Relaxed surfaces of Ni3GaSb (P-6m2)

Miller indices refer to the conventional cell with roughly a = 4.0 Å, c = 5.1 Å. A slab's termination, or an adsorbate's site, needn't be the most stable one. Unless it was free, the lattice is the bulk crystal's, which may come from another functional.

A (11-20) slab with H added as an adsorbate (Ga4HNi12Sb4), relaxed in RPBE with the first 10 atoms held:
21
Lattice="5.1584 0 0 0 7.0363 0 0 0 20.3736" pbc="T T F"
Sb 2.579 2.24 5.809
Ni 0 2.418 5.815
Ga 0 4.82 5.778
Ni 1.25 0.047 6.112
Ni 3.909 0.047 6.112
Ga 0 1.182 7.905
Ni 1.286 3.47 7.886
Ni 3.873 3.47 7.886
Ni 0 5.816 7.945
Sb 2.579 5.809 7.937
Ni 0 2.305 9.932
Sb 2.579 2.27 9.868
Ga 0 4.68 9.984
Ni 1.282 6.991 9.981
Ni 3.877 6.991 9.981
Ni 1.283 3.487 11.842
Ni 3.875 3.487 11.842
Sb 2.579 5.78 12.046
Ni 0 5.913 12.033
Ga 0 1.274 12.093
H 2.579 2.915 12.649

A (11-20) slab with H added as an adsorbate (Ga4HNi12Sb4), relaxed in RPBE with the first 10 atoms held:
21
Lattice="5.1584 0 0 0 7.0363 0 0 0 20.3736" pbc="T T F"
Sb 2.579 2.24 5.809
Ni 0 2.418 5.815
Ga 0 4.82 5.778
Ni 1.25 0.047 6.112
Ni 3.909 0.047 6.112
Ga 0 1.182 7.905
Ni 1.286 3.47 7.886
Ni 3.873 3.47 7.886
Ni 0 5.816 7.945
Sb 2.579 5.809 7.937
Ni 0 2.3 9.923
Sb 2.579 2.302 9.976
Ga 0 4.692 9.963
Ni 1.277 6.978 9.992
Ni 3.881 6.978 9.992
Ni 1.249 3.58 11.831
Ni 3.909 3.58 11.831
Sb 2.579 5.809 12.025
Ga 0 1.258 12.066
Ni 0 5.883 12.109
H 0 4.279 12.774
